Relaxed structures from a DFT study of these cases:
- a C dangling bond (backed by three Si) with N in place of the C near the interface of SiO2 on the polar faces of 4H-SiC
- a C dangling bond (backed by three Si) near the interface of SiO2 on the polar faces of 4H-SiC

They can include metastable forms and reference structures, such as a clean host or a free molecule. Learned potentials proposed many of the starting structures, and made any amorphous part.

A periodic cell (C90H7NO63Si120, charge +1, net moment 1 μB), relaxed in r2SCAN:
281
Lattice="11.0972 0 0 -0.4268 11.089 0 -0.8096 0.6209 25.9901" pbc="T T T"
C 4.058 4.635 0.497
C 4.927 1.629 0.64
C 3.135 7.631 0.621
C 10.865 0.08 0.748
C 7.965 1.038 0.72
C 1.881 2.393 0.749
C 0.959 5.335 0.708
C 6.15 6.865 0.693
C 8.307 9.015 0.689
C 2.295 10.543 0.742
C 10.017 3.044 0.775
C 7.038 3.894 0.767
C 9.202 6.089 0.794
C 5.308 9.81 0.77
N 0.185 8.302 0.935
Si 3.624 2.9 1.224
Si 2.751 5.857 1.158
Si 6.595 2.173 1.335
Si 5.735 5.131 1.283
Si 7.848 7.325 1.341
Si 4.861 8.087 1.322
Si 1.844 8.808 1.334
Si 7.044 10.315 1.252
Si 4.025 11.031 1.347
Si 1.458 0.664 1.364
Si 0.599 3.596 1.371
Si 8.748 4.323 1.379
Si -0.213 6.649 1.416
Si 10.021 9.468 1.368
Si 9.64 1.35 1.481
C 2.748 5.842 3.117
C 1.468 0.668 3.249
C 6.595 2.149 3.224
C 3.619 2.897 3.155
C 5.727 5.109 3.187
C 7.876 7.316 3.225
C 4.875 8.071 3.208
C 1.905 8.806 3.226
C 7.035 10.309 3.178
C 4.032 11.032 3.229
C 9.603 1.384 3.319
C 0.618 3.611 3.252
C 8.736 4.356 3.253
C -0.223 6.571 3.274
C 9.998 9.522 3.254
Si 6.169 0.427 3.848
Si 3.183 1.178 3.847
Si 5.308 3.386 3.833
Si 2.339 4.126 3.813
Si 7.436 5.593 3.846
Si 4.446 6.341 3.815
Si 1.495 7.075 3.846
Si 6.588 8.571 3.826
Si 0.209 1.897 3.91
Si 8.299 2.631 3.878
Si 10.444 4.847 3.881
Si 9.58 7.806 3.883
Si 3.603 9.307 3.858
Si 0.617 10.027 3.875
Si 8.725 10.75 3.889
C 6.17 0.415 5.744
C 5.313 3.379 5.736
C 2.343 4.124 5.728
C 7.442 5.594 5.739
C 4.453 6.342 5.722
C 1.493 7.072 5.743
C 6.59 8.564 5.728
C 3.184 1.171 5.753
C 0.201 1.897 5.787
C 8.298 2.63 5.761
C 10.443 4.849 5.763
C 9.585 7.806 5.766
C 3.608 9.303 5.755
C 0.622 10.03 5.771
C 8.724 10.754 5.774
Si 1.483 0.667 6.4
Si 9.58 1.394 6.382
Si 6.587 2.134 6.372
Si 3.614 2.89 6.382
Si 0.64 3.627 6.378
Si 8.729 4.359 6.368
Si 5.731 5.108 6.357
Si 2.763 5.841 6.38
Si -0.215 6.576 6.37
Si 7.865 7.325 6.36
Si 4.885 8.065 6.368
Si 1.909 8.797 6.387
Si 10.012 9.531 6.396
Si 7.016 10.276 6.391
Si 4.038 11.024 6.386
C 8.73 4.359 8.247
C 5.726 5.113 8.242
C -0.213 6.583 8.247
C 7.861 7.334 8.237
C 1.479 0.672 8.291
C 9.577 1.393 8.257
C 6.581 2.127 8.257
C 3.613 2.887 8.283
C 0.644 3.63 8.259
C 2.759 5.843 8.279
C 4.886 8.065 8.264
C 1.907 8.799 8.279
C 10.011 9.537 8.282
C 7.013 10.281 8.285
C 4.035 11.022 8.285
Si 6.993 3.857 8.841
Si 9.164 6.115 8.831
Si 7.875 0.917 8.92
Si 4.884 1.651 8.943
Si 1.911 2.401 8.929
Si 10.04 3.107 8.856
Si 4.035 4.608 8.922
Si 1.054 5.347 8.916
Si 6.165 6.831 8.893
Si 3.19 7.566 8.921
Si 0.2 8.301 8.907
Si 8.298 9.046 8.908
Si 5.31 9.784 8.925
Si 2.333 10.523 8.92
Si -0.662 11.267 8.913
C 10.051 3.096 10.718
C 6.983 3.85 10.692
C 9.161 6.122 10.68
C 7.877 0.925 10.83
C 1.907 2.412 10.834
C 4.037 4.612 10.828
C 1.051 5.345 10.825
C 6.165 6.832 10.789
C 3.192 7.57 10.826
C 0.192 8.298 10.796
C 8.295 9.047 10.802
C 5.308 9.786 10.829
C 2.326 10.527 10.807
C -0.669 11.277 10.804
C 4.879 1.653 10.871
Si 8.727 4.361 11.115
Si 1.47 0.68 11.422
Si 5.768 5.097 11.403
Si -0.261 6.565 11.412
Si 7.878 7.304 11.402
Si 1.894 8.804 11.433
Si 10.01 9.547 11.411
Si 9.584 1.429 11.469
Si 6.603 2.167 11.464
Si 3.599 2.906 11.513
Si 0.602 3.626 11.472
Si 2.762 5.848 11.469
Si 4.899 8.064 11.477
Si 7.017 10.283 11.454
Si 4.019 11.002 11.492
C 8.741 4.337 12.838
C 1.476 0.679 13.276
C 5.816 5.081 13.28
C -0.286 6.535 13.311
C 7.901 7.271 13.296
C 1.877 8.798 13.305
C 10.016 9.56 13.278
C 7.02 10.281 13.339
C 9.584 1.453 13.442
C 6.619 2.177 13.394
C 0.565 3.627 13.42
C 2.783 5.861 13.372
C 4.919 8.056 13.416
C 4.019 10.981 13.409
C 3.583 2.923 13.472
Si 7.635 5.44 13.818
Si 8.353 2.881 13.902
Si 10.193 4.796 13.872
Si 4.553 6.301 13.942
Si 1.419 7.076 13.916
Si 9.594 7.819 13.868
Si 0.616 10.049 13.905
Si 8.727 10.78 13.95
Si 6.166 0.429 13.983
Si 3.162 1.149 13.979
Si 0.225 1.876 14.013
Si 5.346 3.415 13.981
Si 6.66 8.529 13.983
Si 2.245 4.199 14.062
Si 3.554 9.217 14.052
C 8.716 4.411 15.165
H 1.256 7.15 15.362
O 9.536 7.952 15.496
O 0.67 10.219 15.548
O 6.049 0.435 15.595
O 2.958 1.03 15.607
O 5.512 3.627 15.609
O 4.794 6.164 15.567
O 6.988 8.567 15.612
O 8.732 10.524 15.579
O 0.433 1.665 15.669
O 1.985 4.484 15.674
O 3.323 8.94 15.663
Si 1.533 0.55 16.244
Si 8.484 9.014 16.155
H 8.694 4.453 16.251
Si 5.183 4.914 16.542
H 10.401 1.76 17.123
Si 2.392 5.132 17.117
O 2.439 6.748 17.105
Si 3.077 8.244 17.13
Si 6.219 0.745 17.162
O 7.444 1.785 17.315
O 3.873 4.565 17.419
O 6.274 5.284 17.668
O 8.754 8.965 17.719
O 4.881 1.446 17.764
O 4.543 8.176 17.793
O 1.228 11.51 17.841
O 6.085 10.4 17.869
O 10.004 1.519 17.971
O 2.088 9.11 18.075
O 1.492 4.576 18.339
Si 8.596 2.156 18.392
O 8.722 3.778 18.51
Si 5.579 9.064 18.646
O 8.951 6.484 18.699
Si 8.39 7.986 18.952
Si 1.476 10.327 18.955
O 6.777 8.061 19.054
Si 4.555 2.212 19.162
O 2.992 2.601 19.289
Si 5.885 5.037 19.267
O 5.492 3.481 19.417
Si 8.705 5.078 19.483
O 0.056 10.02 19.648
Si 1.878 3.698 19.664
H 4.833 5.931 19.74
O 8.137 1.464 19.783
O 4.85 9.556 19.986
O 7.234 5.229 20.143
O 0.527 2.988 20.208
O 2.501 10.666 20.184
O 4.964 1.163 20.314
O 9.045 8.587 20.287
O 9.807 4.869 20.639
Si 4.055 10.762 20.684
Si 10.085 9.701 20.818
O 2.428 4.654 20.883
Si 8.659 1.173 21.28
Si -0.52 3.602 21.298
O 9.244 10.995 21.305
O 9.512 2.482 21.735
O 1.047 6.709 21.751
O -0.232 9.043 22.076
O 7.347 0.931 22.221
Si 1.641 5.257 22.173
O 4.521 10.655 22.235
O 0.402 4.227 22.502
Si 0.185 7.649 22.75
Si 5.623 11.515 23.073
O 9.955 6.8 23.184
O 2.524 5.517 23.509
O 5.219 1.559 23.842
O 1.128 7.915 24.046
O 8.832 4.463 24.096
O 4.106 3.699 24.221
O 9.766 2.024 24.32
O 5.082 5.986 24.308
O 3.922 8.171 24.276
O 6.674 8.238 24.272
O 2.393 10.115 24.325
O 8.713 10.365 24.311
O 6.166 10.648 24.316
O 0.002 11.238 24.299
O 2.615 1.584 24.368
Si 9.586 5.886 24.451
Si 3.676 5.177 24.594
Si 4.07 2.202 24.742
Si 5.315 7.511 24.81
Si 2.423 8.559 24.755
Si 7.328 9.659 24.82
Si 1.492 11.312 24.883
Si 9.638 11.607 24.864
Si 8.801 3.121 25.032
O 7.443 2.144 25.319
O -0.102 5.675 25.28
O 8.547 6.772 25.343
H 0.993 3.022 25.643
H 6.259 4.502 25.662
H 4.461 10.439 25.667

A periodic cell (C90H7NO63Si120), relaxed in HSE06:
281
Lattice="11.0972 0 0 -0.4268 11.089 0 -0.8096 0.6209 25.9901" pbc="T T T"
C 4.058 4.636 0.513
C 3.131 7.632 0.64
C 7.969 1.046 0.74
C 4.932 1.629 0.66
C 0.96 5.337 0.728
C 6.145 6.866 0.715
C 8.304 9.02 0.709
C 10.866 0.083 0.775
C 1.884 2.394 0.772
C 10.019 3.047 0.804
C 7.04 3.897 0.789
C 9.201 6.093 0.809
C 5.311 9.813 0.788
C 2.296 10.544 0.767
N 0.184 8.303 0.959
Si 3.628 2.899 1.244
Si 2.749 5.854 1.181
Si 5.735 5.13 1.303
Si 4.859 8.089 1.342
Si 7.047 10.322 1.277
Si 1.459 0.667 1.391
Si 6.601 2.176 1.361
Si 0.604 3.598 1.397
Si 8.749 4.329 1.402
Si -0.215 6.646 1.439
Si 7.849 7.323 1.357
Si 1.841 8.808 1.358
Si 10.021 9.467 1.391
Si 4.029 11.032 1.369
Si 9.641 1.352 1.508
C 2.749 5.844 3.131
C 6.595 2.152 3.244
C 3.621 2.899 3.169
C 5.726 5.112 3.201
C 7.875 7.319 3.238
C 4.874 8.073 3.223
C 1.905 8.807 3.243
C 7.035 10.312 3.194
C 4.033 11.034 3.246
C 1.468 0.669 3.268
C 9.604 1.386 3.34
C 0.619 3.612 3.271
C 8.737 4.359 3.271
C -0.223 6.573 3.293
C 9.996 9.523 3.27
Si 5.31 3.387 3.848
Si 2.342 4.127 3.827
Si 4.446 6.341 3.828
Si 6.59 8.572 3.837
Si 6.17 0.428 3.862
Si 3.185 1.179 3.861
Si 0.211 1.897 3.926
Si 8.3 2.633 3.893
Si 10.446 4.848 3.896
Si 7.437 5.595 3.858
Si 1.495 7.073 3.859
Si 9.581 7.805 3.896
Si 3.604 9.307 3.871
Si 0.617 10.027 3.89
Si 8.725 10.749 3.905
C 5.313 3.381 5.745
C 2.344 4.126 5.736
C 7.441 5.596 5.747
C 4.453 6.344 5.729
C 6.589 8.566 5.736
C 6.169 0.416 5.753
C 3.184 1.173 5.761
C 0.201 1.898 5.798
C 8.297 2.632 5.771
C 10.443 4.85 5.773
C 1.493 7.073 5.751
C 9.584 7.807 5.775
C 3.607 9.305 5.763
C 0.621 10.03 5.78
C 8.723 10.755 5.783
Si 1.482 0.669 6.406
Si 9.579 1.395 6.387
Si 6.585 2.137 6.377
Si 3.613 2.893 6.388
Si 0.64 3.63 6.382
Si 8.728 4.361 6.373
Si 5.728 5.112 6.361
Si 2.763 5.844 6.384
Si -0.216 6.579 6.373
Si 7.863 7.328 6.363
Si 4.884 8.067 6.371
Si 1.907 8.799 6.392
Si 10.009 9.532 6.402
Si 7.014 10.278 6.397
Si 4.037 11.026 6.391
C 8.731 4.359 8.249
C 5.726 5.113 8.242
C -0.211 6.583 8.247
C 7.861 7.334 8.237
C 1.48 0.672 8.293
C 9.577 1.392 8.257
C 6.581 2.127 8.258
C 3.614 2.887 8.285
C 0.645 3.63 8.258
C 2.76 5.843 8.28
C 4.886 8.065 8.265
C 1.907 8.798 8.28
C 10.011 9.537 8.283
C 7.013 10.281 8.286
C 4.035 11.023 8.286
Si 10.041 3.107 8.848
Si 6.991 3.859 8.834
Si 9.162 6.117 8.823
Si 7.874 0.919 8.915
Si 4.883 1.653 8.939
Si 1.91 2.403 8.924
Si 4.034 4.609 8.917
Si 1.053 5.347 8.911
Si 6.163 6.833 8.887
Si 3.189 7.567 8.916
Si 0.198 8.302 8.901
Si 8.296 9.048 8.903
Si 5.308 9.785 8.921
Si 2.332 10.524 8.915
Si -0.664 11.268 8.908
C 10.053 3.094 10.706
C 6.982 3.848 10.682
C 9.162 6.122 10.669
C 7.878 0.924 10.823
C 1.908 2.411 10.828
C 4.038 4.61 10.821
C 1.052 5.343 10.817
C 6.165 6.831 10.782
C 3.193 7.568 10.819
C 0.194 8.296 10.789
C 8.295 9.046 10.795
C 5.308 9.785 10.824
C 2.327 10.525 10.802
C -0.669 11.275 10.797
C 4.879 1.651 10.866
Si 8.732 4.355 11.088
Si 1.472 0.676 11.406
Si 6.605 2.165 11.448
Si 5.771 5.093 11.386
Si -0.258 6.561 11.394
Si 7.882 7.3 11.384
Si 1.896 8.8 11.417
Si 10.013 9.543 11.392
Si 7.019 10.281 11.438
Si 9.587 1.427 11.452
Si 3.6 2.902 11.499
Si 0.603 3.622 11.455
Si 2.764 5.844 11.451
Si 4.901 8.061 11.462
Si 4.021 10.999 11.479
C 8.739 4.338 12.811
C 1.475 0.678 13.261
C 5.817 5.081 13.264
C -0.286 6.531 13.293
C 7.9 7.268 13.278
C 1.877 8.796 13.29
C 10.016 9.558 13.26
C 7.019 10.28 13.325
C 9.582 1.452 13.426
C 6.62 2.178 13.378
C 0.563 3.626 13.406
C 2.784 5.859 13.354
C 4.918 8.055 13.402
C 4.019 10.98 13.401
C 3.581 2.922 13.458
Si 10.193 4.792 13.84
Si 7.638 5.436 13.786
Si 9.595 7.813 13.84
Si 8.355 2.881 13.87
Si 4.555 6.297 13.917
Si 1.42 7.071 13.89
Si 0.617 10.046 13.88
Si 8.728 10.774 13.925
Si 6.169 0.43 13.964
Si 3.16 1.147 13.959
Si 0.224 1.872 13.99
Si 5.348 3.415 13.956
Si 2.245 4.197 14.038
Si 6.664 8.526 13.955
Si 3.554 9.214 14.031
C 8.719 4.406 15.127
H 1.26 7.141 15.337
O 4.792 6.16 15.545
O 9.539 7.942 15.469
O 0.669 10.213 15.524
O 6.061 0.446 15.58
O 2.95 1.028 15.588
O 0.425 1.655 15.649
O 5.511 3.629 15.586
O 6.992 8.56 15.585
O 3.324 8.937 15.648
O 8.735 10.511 15.554
O 1.988 4.486 15.653
Si 8.487 9.001 16.119
Si 1.527 0.542 16.214
H 8.701 4.447 16.212
Si 5.181 4.913 16.513
Si 6.214 0.751 17.144
H 10.39 1.761 17.085
Si 2.395 5.135 17.089
O 2.439 6.75 17.083
Si 3.071 8.245 17.108
O 7.446 1.774 17.326
O 3.874 4.57 17.397
O 6.264 5.276 17.649
O 4.882 1.464 17.743
O 8.749 8.943 17.686
O 4.526 8.189 17.794
O 1.222 11.491 17.814
O 10.012 1.55 17.947
O 6.058 10.407 17.86
O 2.074 9.095 18.058
O 1.503 4.59 18.323
Si 8.602 2.159 18.385
O 8.707 3.781 18.506
Si 5.57 9.071 18.638
O 8.941 6.48 18.708
Si 8.384 7.987 18.93
Si 1.475 10.319 18.933
O 6.774 8.073 19.037
Si 4.545 2.218 19.14
Si 5.869 5.038 19.243
O 2.984 2.608 19.274
O 5.473 3.486 19.412
Si 8.687 5.073 19.483
Si 1.88 3.714 19.647
H 4.82 5.937 19.714
O 0.067 10.021 19.653
O 8.171 1.467 19.783
O 4.861 9.558 19.99
O 7.211 5.23 20.127
O 0.525 3.011 20.185
O 2.51 10.657 20.154
O 4.953 1.165 20.284
O 9.043 8.596 20.257
O 9.776 4.848 20.645
Si 4.057 10.766 20.67
Si 10.088 9.689 20.811
O 2.431 4.66 20.871
Si 8.673 1.165 21.281
Si -0.517 3.598 21.29
O 9.245 10.977 21.305
O 9.543 2.458 21.74
O 1.051 6.697 21.764
O -0.242 9.012 22.066
O 7.35 0.936 22.209
Si 1.653 5.247 22.173
O 4.523 10.681 22.22
O 0.413 4.217 22.484
Si 0.189 7.635 22.764
Si 5.628 11.525 23.07
O 9.969 6.785 23.213
O 2.535 5.489 23.508
O 5.224 1.563 23.848
O 1.143 7.914 24.045
O 8.837 4.462 24.131
O 4.122 3.698 24.247
O 9.757 2.025 24.349
O 5.072 5.996 24.326
O 3.919 8.18 24.302
O 6.666 8.247 24.303
O 2.379 10.116 24.348
O 8.713 10.373 24.344
O 6.174 10.651 24.303
O 0.002 11.257 24.328
O 2.628 1.58 24.391
Si 9.589 5.884 24.489
Si 3.678 5.173 24.614
Si 4.081 2.2 24.765
Si 5.308 7.517 24.839
Si 2.42 8.563 24.78
Si 7.324 9.668 24.843
Si 1.492 11.318 24.913
Si 9.637 11.614 24.898
Si 8.8 3.122 25.07
O -0.102 5.677 25.313
O 7.445 2.15 25.357
O 8.548 6.768 25.366
H 0.994 3.02 25.668
H 6.258 4.505 25.685
H 4.467 10.443 25.686

A periodic cell (C90H7NO63Si120, charge +1, net moment 1 μB), relaxed in HSE06:
281
Lattice="11.0972 0 0 -0.4268 11.089 0 -0.8096 0.6209 25.9901" pbc="T T T"
C 4.057 4.636 0.509
C 3.132 7.632 0.637
C 7.969 1.046 0.734
C 4.931 1.629 0.657
C 0.958 5.336 0.721
C 6.146 6.867 0.711
C 8.304 9.02 0.706
C 10.865 0.084 0.771
C 1.883 2.394 0.769
C 10.018 3.047 0.801
C 7.039 3.897 0.786
C 9.202 6.093 0.803
C 5.31 9.813 0.785
C 2.295 10.545 0.763
N 0.184 8.304 0.958
Si 3.627 2.9 1.237
Si 2.749 5.856 1.173
Si 5.733 5.131 1.296
Si 4.858 8.09 1.335
Si 7.046 10.322 1.269
Si 1.458 0.667 1.384
Si 6.598 2.176 1.354
Si 0.601 3.599 1.39
Si 8.748 4.329 1.396
Si -0.215 6.648 1.433
Si 7.848 7.325 1.351
Si 1.842 8.809 1.351
Si 10.02 9.468 1.385
Si 4.027 11.033 1.362
Si 9.641 1.352 1.502
C 2.748 5.843 3.128
C 6.595 2.151 3.24
C 3.62 2.898 3.167
C 5.726 5.111 3.198
C 7.876 7.319 3.235
C 4.874 8.073 3.22
C 1.905 8.807 3.24
C 7.035 10.312 3.191
C 4.033 11.034 3.243
C 1.468 0.669 3.265
C 9.604 1.386 3.337
C 0.619 3.612 3.269
C 8.736 4.359 3.268
C -0.223 6.572 3.289
C 9.996 9.523 3.268
Si 5.308 3.388 3.842
Si 2.34 4.128 3.822
Si 4.445 6.342 3.822
Si 6.589 8.573 3.832
Si 6.169 0.428 3.857
Si 3.184 1.18 3.856
Si 0.21 1.898 3.921
Si 8.299 2.633 3.887
Si 10.445 4.848 3.89
Si 7.435 5.596 3.853
Si 1.496 7.075 3.854
Si 9.58 7.807 3.891
Si 3.603 9.308 3.866
Si 0.616 10.028 3.885
Si 8.724 10.75 3.9
C 5.313 3.38 5.743
C 2.345 4.125 5.734
C 7.442 5.595 5.745
C 4.453 6.343 5.727
C 1.495 7.073 5.749
C 6.59 8.565 5.732
C 6.17 0.415 5.751
C 3.185 1.172 5.759
C 0.202 1.897 5.796
C 8.297 2.631 5.769
C 10.444 4.85 5.77
C 9.585 7.806 5.772
C 3.608 9.304 5.761
C 0.622 10.03 5.778
C 8.723 10.754 5.781
Si 1.484 0.668 6.403
Si 9.58 1.394 6.384
Si 6.587 2.134 6.374
Si 3.615 2.89 6.386
Si 0.642 3.628 6.379
Si 8.729 4.359 6.369
Si 5.731 5.109 6.358
Si 2.765 5.842 6.382
Si -0.214 6.577 6.37
Si 7.865 7.326 6.36
Si 4.886 8.065 6.369
Si 1.91 8.797 6.389
Si 10.012 9.531 6.399
Si 7.016 10.276 6.394
Si 4.039 11.025 6.389
C 8.731 4.359 8.247
C 5.725 5.114 8.24
C -0.211 6.583 8.245
C 7.861 7.335 8.235
C 1.48 0.672 8.292
C 9.576 1.392 8.256
C 6.58 2.126 8.256
C 3.614 2.887 8.284
C 0.646 3.63 8.258
C 2.76 5.843 8.278
C 4.887 8.066 8.263
C 1.908 8.799 8.279
C 10.011 9.537 8.282
C 7.013 10.281 8.285
C 4.035 11.023 8.285
Si 6.993 3.856 8.834
Si 9.165 6.116 8.823
Si 7.876 0.917 8.917
Si 4.884 1.651 8.942
Si 1.913 2.401 8.927
Si 10.043 3.105 8.851
Si 4.036 4.607 8.919
Si 1.056 5.346 8.913
Si 6.166 6.831 8.889
Si 3.192 7.565 8.918
Si 0.201 8.301 8.903
Si 8.298 9.046 8.904
Si 5.31 9.783 8.924
Si 2.335 10.522 8.917
Si -0.661 11.266 8.91
C 10.055 3.093 10.709
C 6.981 3.848 10.681
C 9.162 6.123 10.668
C 7.878 0.924 10.823
C 1.908 2.412 10.828
C 4.038 4.61 10.821
C 1.053 5.344 10.818
C 6.165 6.832 10.781
C 3.193 7.569 10.819
C 0.194 8.296 10.789
C 8.294 9.047 10.794
C 5.308 9.785 10.824
C 2.328 10.526 10.802
C -0.669 11.277 10.797
C 4.879 1.652 10.867
Si 8.727 4.36 11.091
Si 1.469 0.68 11.412
Si 5.769 5.097 11.391
Si -0.26 6.564 11.401
Si 7.879 7.303 11.39
Si 1.895 8.803 11.423
Si 10.01 9.546 11.399
Si 7.017 10.283 11.445
Si 9.584 1.429 11.462
Si 6.603 2.168 11.456
Si 3.599 2.905 11.508
Si 0.602 3.626 11.464
Si 2.763 5.847 11.459
Si 4.899 8.064 11.47
Si 4.019 11.001 11.487
C 8.743 4.333 12.812
C 1.476 0.678 13.263
C 5.82 5.08 13.264
C -0.285 6.53 13.295
C 7.902 7.266 13.279
C 1.878 8.796 13.292
C 10.017 9.557 13.262
C 7.02 10.28 13.327
C 9.583 1.451 13.429
C 6.621 2.178 13.381
C 0.564 3.625 13.408
C 2.786 5.859 13.357
C 4.92 8.055 13.403
C 4.019 10.979 13.403
C 3.582 2.923 13.461
Si 10.192 4.793 13.848
Si 7.639 5.436 13.793
Si 9.595 7.815 13.848
Si 8.354 2.882 13.878
Si 4.556 6.298 13.926
Si 1.42 7.072 13.899
Si 0.617 10.047 13.888
Si 8.728 10.774 13.934
Si 6.168 0.43 13.973
Si 3.16 1.148 13.967
Si 0.225 1.873 13.999
Si 5.348 3.416 13.966
Si 2.244 4.199 14.048
Si 6.664 8.526 13.963
Si 3.554 9.214 14.041
C 8.718 4.408 15.131
H 1.258 7.143 15.345
O 4.799 6.161 15.547
O 9.539 7.943 15.473
O 0.668 10.217 15.527
O 6.059 0.448 15.584
O 2.95 1.027 15.591
O 5.515 3.633 15.589
O 6.994 8.559 15.587
O 8.735 10.509 15.559
O 0.429 1.658 15.652
O 1.981 4.49 15.656
O 3.322 8.934 15.65
Si 8.488 9 16.131
Si 1.527 0.544 16.226
H 8.7 4.449 16.216
Si 5.182 4.915 16.524
H 10.396 1.778 17.105
Si 2.391 5.136 17.098
O 2.437 6.75 17.081
Si 3.07 8.246 17.118
Si 6.216 0.748 17.154
O 7.447 1.773 17.324
O 3.87 4.568 17.393
O 4.882 1.457 17.75
O 6.263 5.279 17.656
O 8.75 8.942 17.694
O 4.527 8.189 17.796
O 1.222 11.493 17.821
O 6.064 10.401 17.857
O 10.009 1.543 17.956
O 2.071 9.099 18.059
O 1.499 4.589 18.326
Si 8.599 2.159 18.39
O 8.708 3.781 18.502
Si 5.572 9.069 18.642
O 8.942 6.478 18.708
Si 8.384 7.983 18.94
Si 1.472 10.318 18.942
O 6.773 8.07 19.04
Si 4.544 2.216 19.147
O 2.984 2.608 19.271
Si 5.871 5.037 19.253
O 5.475 3.484 19.409
Si 8.69 5.071 19.484
Si 1.879 3.71 19.651
H 4.821 5.935 19.723
O 0.062 10.02 19.653
O 8.163 1.468 19.785
O 4.861 9.561 19.989
O 7.215 5.226 20.133
O 0.526 3.005 20.189
O 2.508 10.654 20.161
O 4.949 1.166 20.294
O 9.043 8.593 20.264
O 9.781 4.847 20.644
Si 4.054 10.765 20.674
Si 10.085 9.69 20.814
O 2.431 4.659 20.872
Si 8.67 1.166 21.282
Si -0.516 3.596 21.292
O 9.241 10.978 21.307
O 9.541 2.458 21.742
O 1.052 6.699 21.763
O -0.241 9.017 22.069
O 7.35 0.935 22.214
Si 1.65 5.248 22.171
O 4.521 10.676 22.225
O 0.411 4.218 22.487
Si 0.189 7.638 22.76
Si 5.627 11.522 23.069
O 9.967 6.788 23.209
O 2.532 5.493 23.508
O 5.224 1.559 23.851
O 1.139 7.914 24.046
O 8.833 4.464 24.13
O 4.123 3.698 24.245
O 9.757 2.025 24.347
O 5.075 5.994 24.326
O 3.92 8.178 24.299
O 6.67 8.243 24.301
O 2.383 10.117 24.347
O 8.714 10.371 24.342
O 6.172 10.65 24.307
O 0.002 11.254 24.325
O 2.624 1.583 24.39
Si 9.588 5.885 24.48
Si 3.678 5.174 24.605
Si 4.08 2.2 24.758
Si 5.309 7.516 24.831
Si 2.42 8.563 24.771
Si 7.325 9.666 24.836
Si 1.492 11.318 24.905
Si 9.637 11.613 24.891
Si 8.799 3.121 25.062
O -0.105 5.676 25.312
O 7.445 2.149 25.355
O 8.551 6.77 25.365
H 0.994 3.02 25.664
H 6.257 4.505 25.681
H 4.467 10.443 25.683
